Relaxed crystal structures

PaPt2Sn (P63/mmc), relaxed in LDA:
{"group": "P6_3/mmc", "cell": {"a": 4.53, "c": 8.872}, "sites": [["Sn", "2a", 0, 0, 0], ["Pa", "2c", "1/3", "2/3", 0.25], ["Pt", "4f", "1/3", "2/3", 0.5918]]}
